Relaxed point defects in Ge19Sn3Si4 (P1)

Each is one defect in a periodic cell, named by the atoms that it adds and removes. Nearby atoms may have rearranged, and its site needn't be the most stable one. Unless it was free, the lattice is the bulk crystal's, which may come from another functional.

Si in place of one Ge atom (Ge75Si17Sn12, charge -2), loosely relaxed in r2SCAN+rVV10:
104
Lattice="-11.3097 -0.0379 -0.0004 5.6218 0.0393 11.232 0.0655 19.4959 0.0355" pbc="T T T"
Si -7.004 6.899 0.033
Si -1.351 6.984 0.023
Ge -4.197 9.74 0.02
Ge -7.013 12.582 0.022
Ge -4.145 4.134 0.123
Ge -9.756 4.16 0.082
Sn -0.965 18.338 0.383
Sn -6.592 18.356 0.381
Ge -8.419 16.745 1.349
Ge -2.766 16.706 1.345
Ge 0.055 2.776 1.386
Ge -2.798 5.679 1.427
Ge -5.625 8.312 1.425
Ge 0.032 8.364 1.428
Ge -8.452 11.154 1.403
Ge -2.8 11.18 1.413
Ge -5.626 14.075 1.413
Ge 0.035 14.081 1.403
Ge -5.572 2.634 1.456
Ge -8.439 5.614 1.5
Sn -4.521 18.287 2.344
Sn 1.038 18.249 2.401
Ge -7.055 4.069 2.809
Ge -1.423 4.182 2.752
Si 1.408 6.992 2.848
Ge -7.066 9.728 2.821
Ge -1.415 9.758 2.834
Ge -4.256 12.579 2.797
Ge 1.403 12.585 2.789
Si -1.44 15.37 2.849
Si -4.243 6.951 2.855
Si -7.103 15.384 2.85
Sn 1.025 1.348 3.353
Sn -4.901 1.217 3.618
Ge -2.78 2.672 4.148
Ge -5.62 5.499 4.23
Ge 0.008 5.573 4.216
Ge -8.46 8.289 4.237
Ge -2.815 8.31 4.234
Ge -5.645 11.149 4.218
Ge 0.009 11.172 4.227
Ge -8.477 13.932 4.187
Ge -2.843 13.97 4.209
Ge -0.002 16.721 4.217
Ge -5.639 16.772 4.155
Ge -8.328 2.656 4.437
Ge -0.975 1.41 5.203
Si -7.022 6.928 5.624
Si -1.405 6.946 5.631
Ge -4.215 9.753 5.627
Ge 1.435 9.759 5.633
Ge -7.033 12.592 5.63
Ge -1.385 12.618 5.639
Si -4.212 15.422 5.56
Si 1.484 15.393 5.565
Ge -4.171 4.079 5.651
Ge 1.483 4.234 5.655
Sn -6.647 18.508 5.9
Sn -0.974 18.37 6
Si -7.719 1.415 6.403
Ge 2.95 16.774 6.913
Ge -5.763 2.709 7.019
Ge -0.023 2.816 6.966
Ge -2.872 5.632 7.037
Ge -5.646 8.333 7.03
Ge -0.003 8.333 7.042
Ge -2.814 11.185 7.028
Ge 2.831 11.208 7.017
Ge -5.644 14.082 7.024
Ge 0.008 14.104 7.024
Ge -2.806 16.786 6.989
Ge 2.832 5.694 7.066
Sn 1.062 18.194 7.99
Sn -4.69 18.251 7.979
Ge -7.058 4.232 8.439
Ge -1.468 4.191 8.392
Ge -1.426 9.755 8.446
Ge 4.224 9.784 8.43
Ge -4.266 12.59 8.404
Ge 1.376 12.6 8.404
Si -4.254 6.979 8.461
Si 1.39 6.985 8.479
Si -1.466 15.406 8.463
Si 4.18 15.4 8.463
Sn 1.156 1.348 8.759
Sn -4.646 1.337 8.95
Ge 2.83 8.349 9.848
Ge -5.654 11.156 9.827
Ge -0.003 11.176 9.838
Ge -2.835 13.966 9.814
Ge 2.815 13.96 9.811
Ge -5.683 16.713 9.819
Ge -0.018 16.737 9.837
Ge -2.695 2.742 9.933
Ge 2.94 2.817 9.916
Ge 0.021 5.526 9.86
Ge -5.614 5.585 9.887
Ge -2.809 8.3 9.858
Ge -0.828 1.408 10.775
Ge 4.712 1.419 10.846
Ge -4.221 9.757 11.234
Ge 4.266 12.628 11.249
Si -4.196 15.397 11.172
Si 1.457 15.387 11.164
